Relaxed point defects in Mg3BN3 (P63/mmc)

Each is one defect in a periodic cell, named by the atoms that it adds and removes. Nearby atoms may have rearranged, and its site needn't be the most stable one. Unless it was free, the lattice is the bulk crystal's, which may come from another functional.

One interstitial As atom (AsB18Mg54N54, charge -1), loosely relaxed in r2SCAN:
127
Lattice="10.6048 0 0 5.3024 9.184 0 0 0 16.0057" pbc="T T T"
B 3.526 6.071 0.004
B 8.945 9.13 0.008
B 5.3 3.048 0.134
B 10.617 6.098 0.145
N 5.249 8.252 0.818
As 0.851 0.973 0.949
N 12.467 3.325 1.213
N 7.126 6.055 1.245
N 7.188 0.04 1.296
N 8.722 3.26 1.3
N 3.536 6.074 1.339
N 9.097 9.098 1.339
N 5.299 3.058 1.472
N 10.644 6.106 1.487
Mg 3.409 2.004 1.919
Mg 7.179 8.043 1.882
Mg 14.165 8.105 1.913
Mg 7.153 2.061 1.986
Mg 5.34 5.18 1.95
Mg 8.767 5.184 2.019
Mg 12.477 5.168 2.024
Mg 10.787 8.187 1.972
Mg 10.519 2.797 2.168
Mg 10.717 0.219 3.797
Mg 5.283 3.074 3.784
Mg 10.637 6.153 3.893
N 7.107 8.206 3.943
N 14.266 8.262 3.949
Mg 8.909 9.177 3.878
N 3.536 2.039 3.982
N 7.061 2.079 4.032
N 5.326 5.117 4.002
Mg 3.6 6.196 4.047
N 10.701 8.186 4.011
Mg 7.155 0.042 4.063
N 10.594 2.262 4.103
N 8.851 5.181 4.05
N 12.425 5.18 4.051
Mg 7.059 6.173 4.137
Mg 1.84 3.138 4.219
Mg 8.761 3.152 4.256
Mg 3.626 2.023 6.016
Mg 5.304 5.057 6.033
Mg 10.64 8.171 6.032
Mg 7.09 8.28 5.978
Mg 14.281 8.26 5.992
Mg 6.985 2.076 6.06
Mg 10.613 2.102 6.096
Mg 8.902 5.225 6.08
Mg 12.388 5.224 6.072
N 7.136 0.024 6.604
N 1.837 3.123 6.586
N 8.795 3.138 6.625
N 3.594 6.207 6.631
N 7.066 6.195 6.569
N 3.583 0.012 6.662
N 0.07 0.096 6.697
N 5.292 3.078 6.791
N 10.64 6.178 6.793
B 1.802 3.067 7.926
B 7.069 6.153 7.91
B 12.397 9.179 7.944
B 0.037 0.029 8.034
B 8.81 3.09 7.967
B 3.551 6.152 7.972
B 8.842 9.18 8.001
B 5.288 3.05 8.13
B 10.613 6.142 8.133
N 7.076 6.099 9.247
N 1.75 3.016 9.26
N 8.836 3.038 9.303
N 14.112 6.087 9.309
N 8.808 9.165 9.337
N 12.351 9.157 9.281
N 5.295 9.15 9.365
N 5.289 3.026 9.466
N 10.59 6.103 9.469
Mg 5.282 0.93 10
Mg 1.748 1.009 10.037
Mg 8.819 0.984 9.97
Mg 3.456 4.045 9.978
Mg 10.623 3.996 9.983
Mg 7.096 4.095 9.969
Mg 5.314 7.098 9.95
Mg 8.768 7.157 9.996
Mg 12.396 7.161 9.974
Mg 5.292 3.029 11.858
Mg 10.591 6.099 11.861
N 5.29 7.03 11.942
N 5.279 0.989 12.03
N 8.789 1.002 11.97
Mg 8.829 3.03 12.024
N 3.52 4.037 12.001
N 7.062 4.039 11.998
N 10.588 4.061 12.009
Mg 3.507 6.069 11.976
N 8.828 7.118 12.025
N 12.358 7.112 12.009
N 1.741 0.989 12.058
Mg 7.076 6.076 12.1
Mg 5.268 9.108 12.122
Mg 8.802 9.169 12.139
Mg 12.348 9.156 12.094
Mg 1.751 3.02 12.204
Mg 8.811 1.013 14.007
Mg 3.585 4.047 14.041
Mg 7.027 3.996 14.037
Mg 10.559 4.12 14.048
Mg 5.247 6.982 13.967
Mg 5.278 1.039 14.071
Mg 8.872 7.098 14.067
Mg 12.342 7.075 14.056
Mg 1.68 0.967 14.163
N 15.768 9.011 14.263
N 12.363 3.112 14.539
N 8.822 3.031 14.642
N 7.062 6.056 14.577
N 12.349 9.157 14.626
N 3.504 6.054 14.67
N 8.848 9.14 14.668
N 5.298 3.036 14.797
N 10.591 6.101 14.813
B 5.236 8.835 15.598
B 12.379 3.166 15.883
B 7.084 6.062 15.918
B 7.118 0.009 15.963
B 8.806 3.117 15.98

One interstitial As atom (AsB18Mg54N54, charge +1), relaxed in r2SCAN:
127
Lattice="10.6048 0 0 5.3024 9.184 0 0 0 16.0057" pbc="T T T"
B 8.822 3.091 0.123
B 14.095 6.12 0.156
B 8.859 9.177 0.157
N 12.359 3.07 1.184
N 15.798 9.14 1.187
N 7.037 0.01 1.263
N 5.306 3.107 1.283
N 10.579 6.082 1.311
N 7.022 6.203 1.298
N 8.82 3.096 1.464
N 14.074 6.11 1.497
N 8.881 9.158 1.498
Mg 6.998 2.004 1.947
Mg 10.642 1.956 1.873
Mg 8.768 5.201 1.938
Mg 10.71 8.073 1.931
Mg 6.944 8.246 1.907
Mg 3.522 2.128 1.966
Mg 12.264 4.993 1.962
Mg 5.325 5.115 1.95
Mg 14.059 8.232 1.971
Mg 8.8 3.088 3.749
Mg 9.024 9.17 3.704
Mg 14.069 6.11 3.77
As 1.514 1.199 3.892
N 10.285 1.742 3.934
N 3.888 2.042 4.023
N 7.128 2.04 4
N 8.784 5.119 3.989
N 12.326 5.119 4.025
N 5.261 5.179 4.016
Mg 10.562 6.087 4.026
N 13.89 8.048 4.04
N 10.612 8.089 3.999
N 6.97 8.292 3.998
Mg 6.973 0.036 4.109
Mg 5.505 3.167 4.103
Mg 7.038 6.163 4.139
Mg 15.555 8.894 4.35
Mg 2.452 3.387 4.432
Mg 7.207 2.078 6.046
Mg 10.639 2.068 5.98
Mg 8.814 5.045 6.037
Mg 10.508 8.143 6.042
Mg 3.754 1.879 6.09
Mg 5.201 5.186 6.07
Mg 12.321 5.246 6.108
Mg 13.903 8.025 6.117
Mg 7.11 8.302 6.083
N 1.924 3.145 6.526
N 7.046 6.197 6.524
N 15.774 9.117 6.528
N 6.96 0.025 6.617
N 5.415 3.12 6.625
N 10.532 6.13 6.649
N 8.936 3.066 6.759
N 14.069 6.108 6.841
N 8.847 9.152 6.824
B 1.852 3.11 7.869
B 7.055 6.17 7.871
B 15.815 9.152 7.873
B 6.993 0.026 7.96
B 5.361 3.104 7.967
B 10.554 6.134 7.993
B 8.887 3.071 8.103
B 14.097 6.116 8.182
B 8.837 9.168 8.166
N 10.575 0.006 9.206
N 12.37 3.064 9.202
N 7.057 6.142 9.208
N 7.042 0.015 9.293
N 5.297 3.078 9.302
N 10.589 6.135 9.325
N 8.833 3.074 9.439
N 3.519 0.007 9.497
N 14.121 6.131 9.513
Mg 8.822 0.966 9.966
Mg 1.671 1.07 9.96
Mg 5.342 1.074 9.998
Mg 3.515 4.007 9.986
Mg 7.017 4.143 9.967
Mg 10.672 4.1 9.966
Mg 8.801 7.079 9.99
Mg 5.353 7.192 9.971
Mg 12.297 7.2 9.999
Mg 3.514 0.011 11.82
Mg 8.828 3.074 11.822
Mg 14.123 6.13 11.817
N 1.743 1.023 11.988
N 5.278 1.034 12.019
N 8.812 1.034 11.991
N 3.522 4.09 12.008
N 7.065 4.099 12.003
N 10.595 4.087 11.992
N 5.288 7.147 12
N 8.816 7.151 12.02
N 12.354 7.151 12.021
Mg 7.047 0.011 12.116
Mg 10.58 0.008 12.142
Mg 5.296 3.079 12.093
Mg 7.053 6.136 12.132
Mg 10.588 6.129 12.067
Mg 12.363 3.064 12.159
Mg 1.816 0.979 14.021
Mg 5.224 1.011 14.045
Mg 8.808 1.109 14.019
Mg 7.111 4.064 14.041
Mg 10.529 4.069 14.022
Mg 3.536 4.162 14.034
Mg 5.216 7.102 14.032
Mg 12.403 7.112 14.046
Mg 8.835 7.213 14.051
N 10.58 0.005 14.521
N 12.362 3.063 14.515
N 7.053 0.016 14.59
N 5.295 3.08 14.608
N 7.051 6.137 14.622
N 10.59 6.124 14.637
N 3.521 0.01 14.826
N 8.826 3.076 14.791
N 14.119 6.131 14.824
B 7.048 0.015 15.927
B 5.302 3.097 15.947
B 12.365 3.075 15.853
B 15.835 9.158 15.856
B 10.587 6.098 15.973
B 7.034 6.169 15.96

One interstitial As atom (AsB18Mg54N54, charge +3), loosely relaxed in r2SCAN:
127
Lattice="10.6048 0 0 5.3024 9.184 0 0 0 16.0057" pbc="T T T"
B 5.305 3.062 0.039
B 8.834 3.062 0.035
B 7.07 6.118 0.037
B 10.606 6.123 0.074
B 14.139 6.124 0.07
B 12.373 9.183 0.072
N 12.371 3.131 1.202
N 8.898 9.146 1.202
N 15.849 9.149 1.208
N 5.285 3.05 1.394
N 8.852 3.05 1.39
N 3.534 6.122 1.42
N 7.069 6.138 1.392
N 10.605 6.122 1.423
N 12.373 9.182 1.421
Mg 3.504 2.023 1.732
Mg 10.634 2.027 1.735
Mg 7.072 8.194 1.735
Mg 7.071 2.037 1.93
Mg 5.298 5.103 1.93
Mg 8.842 5.102 1.929
Mg 12.374 5.081 1.946
Mg 10.588 8.174 1.946
Mg 14.16 8.174 1.947
As 1.768 1.022 3.332
Mg 7.071 0.003 3.877
Mg 3.539 6.121 3.879
Mg 10.603 6.12 3.874
N 3.302 1.906 4.037
N 10.841 1.907 4.038
N 7.068 2.034 3.987
Mg 5.328 3.074 3.954
Mg 8.802 3.079 3.964
N 5.296 5.102 3.987
N 8.846 5.106 3.987
N 12.373 5.2 4.03
Mg 7.068 6.081 3.958
N 10.691 8.114 4.03
N 14.06 8.117 4.03
N 7.073 8.436 4.038
Mg 12.371 3.329 4.384
Mg 9.07 9.048 4.385
Mg 15.68 9.052 4.383
Mg 7.067 2.006 6.037
Mg 5.272 5.116 6.037
Mg 8.869 5.12 6.038
Mg 12.372 5.285 6.106
Mg 10.764 8.071 6.106
Mg 13.984 8.073 6.106
Mg 3.546 2.047 6.176
Mg 10.595 2.047 6.175
Mg 7.071 8.148 6.175
N 12.371 3.115 6.54
N 8.883 9.154 6.539
N 15.862 9.156 6.54
N 5.288 3.052 6.596
N 8.849 3.052 6.589
N 7.069 6.135 6.591
N 7.07 0.012 6.747
N 3.546 6.115 6.745
N 10.594 6.115 6.748
B 8.838 3.06 7.944
B 12.372 3.109 7.897
B 7.069 6.123 7.946
B 8.878 9.16 7.897
B 15.868 9.161 7.898
B 5.301 3.06 7.95
B 7.07 0.013 8.092
B 3.547 6.117 8.091
B 10.594 6.116 8.094
N -0.001 0 9.221
N 3.537 0 9.221
N 12.373 3.066 9.221
N 5.302 3.062 9.283
N 8.839 3.061 9.276
N 7.07 6.125 9.278
N 7.071 0.004 9.422
N 3.538 6.123 9.421
N 10.603 6.122 9.424
Mg 1.768 1.022 9.954
Mg 5.271 1.028 9.972
Mg 8.868 1.029 9.971
Mg 10.612 4.05 9.971
Mg 3.526 4.052 9.971
Mg 7.07 4.082 9.955
Mg 12.373 7.144 9.999
Mg 5.325 7.166 9.971
Mg 8.814 7.166 9.971
Mg 7.07 0 11.923
Mg 3.536 6.124 11.925
Mg 10.604 6.124 11.921
N 1.767 1.019 11.966
N 5.304 1.028 11.993
N 8.835 1.028 11.993
Mg 5.304 3.063 11.997
Mg 8.836 3.063 12.003
N 3.54 4.079 11.993
N 7.069 4.08 11.999
N 10.597 4.079 11.993
Mg 7.07 6.12 12
N 5.308 7.138 11.994
N 8.829 7.137 11.993
N 12.371 7.142 12.021
Mg 10.602 -0.001 12.099
Mg 12.372 3.066 12.103
Mg 8.842 9.182 12.102
Mg 1.767 1.021 13.997
Mg 5.352 1.026 14.023
Mg 8.788 1.024 14.023
Mg 3.565 4.122 14.023
Mg 7.069 4.082 14.042
Mg 10.575 4.124 14.023
Mg 5.282 7.099 14.024
Mg 8.858 7.097 14.023
Mg 12.371 7.144 14.05
N 12.372 3.074 14.533
N 8.847 9.179 14.533
N 15.899 9.18 14.538
N 7.071 0.003 14.743
N 5.309 3.066 14.713
N 8.832 3.066 14.709
N 3.537 6.123 14.742
N 7.07 6.117 14.711
N 10.604 6.123 14.745
B 12.372 3.117 15.864
B 8.885 9.155 15.864
B 15.862 9.158 15.869

One interstitial As atom (AsB18Mg54N54, atomic moments summing to 0.6 μB), loosely relaxed in r2SCAN:
127
Lattice="10.6048 0 0 5.3024 9.184 0 0 0 16.0057" pbc="T T T"
B 3.539 6.076 -0.001
B 8.873 9.159 0
B 5.319 3.046 0.126
B 10.603 6.112 0.139
N 5.278 8.389 0.893
As 0.876 0.969 0.976
N 12.476 3.342 1.197
N 7.111 6.026 1.224
N 7.15 0.032 1.294
N 8.822 3.19 1.315
N 3.563 6.098 1.335
N 8.944 9.154 1.347
N 5.333 3.057 1.468
N 10.622 6.132 1.485
Mg 14.133 8.101 1.94
Mg 3.477 2.093 1.965
Mg 7.177 2.052 1.997
Mg 8.755 5.146 2.011
Mg 5.341 5.159 1.971
Mg 12.485 5.206 2.013
Mg 7.181 7.947 1.961
Mg 10.708 8.228 1.966
Mg 10.616 2.87 2.25
Mg 5.32 3.075 3.843
Mg 3.573 0.024 3.931
Mg 10.691 0.194 3.891
Mg 10.623 6.165 3.874
N 3.553 2.065 4.009
N 7.082 2.069 4.04
N 5.325 5.113 4.02
N 8.854 5.156 4.042
N 12.414 5.186 4.041
N 7.092 8.193 3.972
N 10.658 8.201 4.003
N 14.242 8.254 3.966
Mg 7.128 0.034 4.079
N 10.625 2.242 4.133
Mg 3.602 6.189 4.07
Mg 7.063 6.147 4.208
Mg 8.784 3.127 4.275
Mg 1.862 3.152 4.293
Mg 3.643 2.032 6.05
Mg 10.62 8.17 6.034
Mg 14.252 8.249 6.014
Mg 7.086 8.265 6.012
Mg 7.003 2.067 6.073
Mg 10.625 2.1 6.127
Mg 5.292 5.055 6.056
Mg 8.921 5.204 6.08
Mg 12.373 5.247 6.075
N 7.116 0.015 6.598
N 1.846 3.139 6.582
N 8.811 3.127 6.631
N 3.584 6.202 6.637
N 7.077 6.177 6.552
N 3.569 0.018 6.664
N 0.058 0.083 6.684
N 5.312 3.076 6.789
N 10.632 6.185 6.785
B 1.806 3.081 7.921
B 7.076 6.14 7.894
B 12.384 9.173 7.939
B 0.027 0.021 8.023
B 3.533 -0.001 8.004
B 8.816 3.082 7.974
B 14.15 6.148 7.979
B 5.301 3.048 8.128
B 10.606 6.146 8.124
N 7.074 6.093 9.23
N 1.749 3.021 9.254
N 8.833 3.032 9.309
N 14.112 6.086 9.315
N 8.804 9.167 9.34
N 12.347 9.155 9.276
N 5.292 9.149 9.354
N 5.293 3.023 9.463
N 10.585 6.104 9.459
Mg 5.319 7.096 9.934
Mg 5.285 0.931 9.989
Mg 1.738 1.015 10.014
Mg 8.813 0.974 9.96
Mg 3.464 4.04 9.961
Mg 10.62 4.002 9.967
Mg 7.096 4.094 9.958
Mg 8.763 7.15 9.979
Mg 12.387 7.16 9.96
Mg 5.295 3.025 11.84
Mg 10.587 6.1 11.843
Mg 3.505 6.07 11.926
N 5.292 7.033 11.925
N 1.736 0.995 12.038
N 5.277 0.986 12.019
N 8.789 0.989 11.966
Mg 8.833 3.021 11.988
N 3.526 4.039 11.983
N 7.067 4.034 11.988
N 10.586 4.062 11.993
N 8.825 7.12 12.01
N 12.356 7.106 11.995
Mg 7.079 6.07 12.083
Mg 5.267 9.105 12.093
Mg 12.341 9.146 12.074
Mg 8.8 9.168 12.082
Mg 1.753 3.033 12.165
Mg 5.24 6.961 13.929
Mg 8.796 1.001 13.989
Mg 7.037 3.983 14.021
Mg 3.598 4.053 14.014
Mg 10.557 4.128 14.025
Mg 8.873 7.104 14.047
Mg 12.341 7.066 14.04
Mg 1.691 0.984 14.107
Mg 5.273 1.037 14.056
N 15.777 8.998 14.281
N 12.369 3.119 14.527
N 8.835 3.016 14.649
N 7.059 6.055 14.556
N 12.345 9.15 14.621
N 3.509 6.055 14.667
N 8.83 9.149 14.666
N 5.302 3.033 14.791
N 10.585 6.103 14.808
B 5.271 8.818 15.601
B 12.408 3.216 15.862
B 7.079 6.044 15.894
B 7.097 0.002 15.958
B 8.847 3.089 15.985

One interstitial As atom (AsB18Mg54N54, charge +2, atomic moments summing to 0.7 μB), relaxed in r2SCAN:
127
Lattice="10.6048 0 0 5.3024 9.184 0 0 0 16.0057" pbc="T T T"
B 8.804 3.095 0.135
B 14.103 6.124 0.161
B 8.876 9.164 0.163
N 12.361 3.089 1.188
N 15.796 9.154 1.185
N 7.058 0.006 1.271
N 5.301 3.09 1.306
N 10.584 6.08 1.32
N 7.022 6.195 1.304
N 8.808 3.094 1.482
N 14.088 6.116 1.505
N 8.903 9.141 1.508
Mg 10.604 2.001 1.77
Mg 6.996 1.992 1.949
Mg 3.53 2.12 1.903
Mg 8.774 5.209 1.941
Mg 10.742 8.065 1.931
Mg 6.951 8.219 1.854
Mg 12.281 5.018 1.963
Mg 5.325 5.107 1.951
Mg 14.08 8.227 1.975
As 1.553 1.143 3.6
Mg 9.063 9.127 3.723
Mg 8.797 3.098 3.758
Mg 14.085 6.115 3.782
N 10.443 1.823 3.97
N 3.748 2.01 4.032
N 7.111 2.039 4.005
N 8.786 5.127 3.993
N 12.335 5.147 4.033
N 5.265 5.158 4.014
Mg 10.566 6.088 4.029
N 10.651 8.083 4.011
N 6.99 8.385 4.016
Mg 7.006 0.024 4.128
Mg 5.446 3.14 4.098
Mg 7.031 6.145 4.144
N 13.946 8.07 4.05
Mg 2.282 3.359 4.426
Mg 15.578 8.961 4.404
Mg 8.814 5.057 6.043
Mg 3.723 1.897 6.124
Mg 7.175 2.082 6.056
Mg 10.591 2.099 6.053
Mg 5.193 5.172 6.066
Mg 12.329 5.257 6.115
Mg 13.922 8.017 6.13
Mg 10.531 8.138 6.06
Mg 7.122 8.272 6.125
N 1.87 3.08 6.495
N 7.035 6.197 6.506
N 15.813 9.161 6.523
N 6.98 0.024 6.614
N 5.377 3.106 6.606
N 10.534 6.124 6.659
N 8.896 3.076 6.757
N 14.077 6.099 6.845
N 8.846 9.157 6.81
B 1.827 3.078 7.845
B 7.047 6.168 7.857
B 15.836 9.174 7.874
B 7.005 0.026 7.959
B 5.342 3.097 7.953
B 10.556 6.129 8.004
B 8.864 3.077 8.104
B 14.102 6.112 8.188
B 8.839 9.17 8.157
N 10.578 0.008 9.203
N 12.369 3.066 9.175
N 7.055 6.14 9.191
N 7.046 0.014 9.29
N 5.295 3.077 9.286
N 10.589 6.133 9.335
N 8.829 3.075 9.438
N 3.521 0.006 9.485
N 14.122 6.13 9.516
Mg 8.819 0.966 9.973
Mg 1.678 1.07 9.965
Mg 5.346 1.071 10
Mg 3.513 4.007 9.988
Mg 7.01 4.146 9.969
Mg 10.671 4.099 9.971
Mg 8.799 7.076 9.992
Mg 5.354 7.19 9.975
Mg 12.299 7.201 10.004
Mg 3.518 0.009 11.824
Mg 8.825 3.076 11.824
Mg 14.123 6.129 11.82
N 1.747 1.023 11.987
N 5.28 1.033 12.021
N 8.813 1.036 11.994
N 3.522 4.087 12.009
N 7.06 4.099 12.005
N 10.593 4.084 11.993
N 5.288 7.147 12
N 12.355 7.15 12.024
N 8.816 7.15 12.02
Mg 7.049 0.009 12.12
Mg 10.581 0.009 12.145
Mg 5.293 3.076 12.09
Mg 7.053 6.137 12.138
Mg 10.59 6.129 12.058
Mg 12.362 3.065 12.17
Mg 1.822 0.976 14.02
Mg 5.228 1.009 14.048
Mg 8.805 1.11 14.019
Mg 7.105 4.062 14.04
Mg 10.525 4.074 14.022
Mg 3.54 4.166 14.035
Mg 5.213 7.102 14.03
Mg 12.402 7.109 14.048
Mg 8.841 7.209 14.051
N 10.582 0.007 14.518
N 12.362 3.063 14.517
N 7.055 0.016 14.598
N 5.295 3.079 14.63
N 7.05 6.135 14.627
N 10.59 6.122 14.646
N 3.524 0.007 14.835
N 8.821 3.079 14.808
N 14.121 6.131 14.832
B 7.06 0.012 15.933
B 12.368 3.087 15.852
B 15.831 9.161 15.851
B 5.301 3.088 15.966
B 10.589 6.096 15.98
B 7.034 6.164 15.962
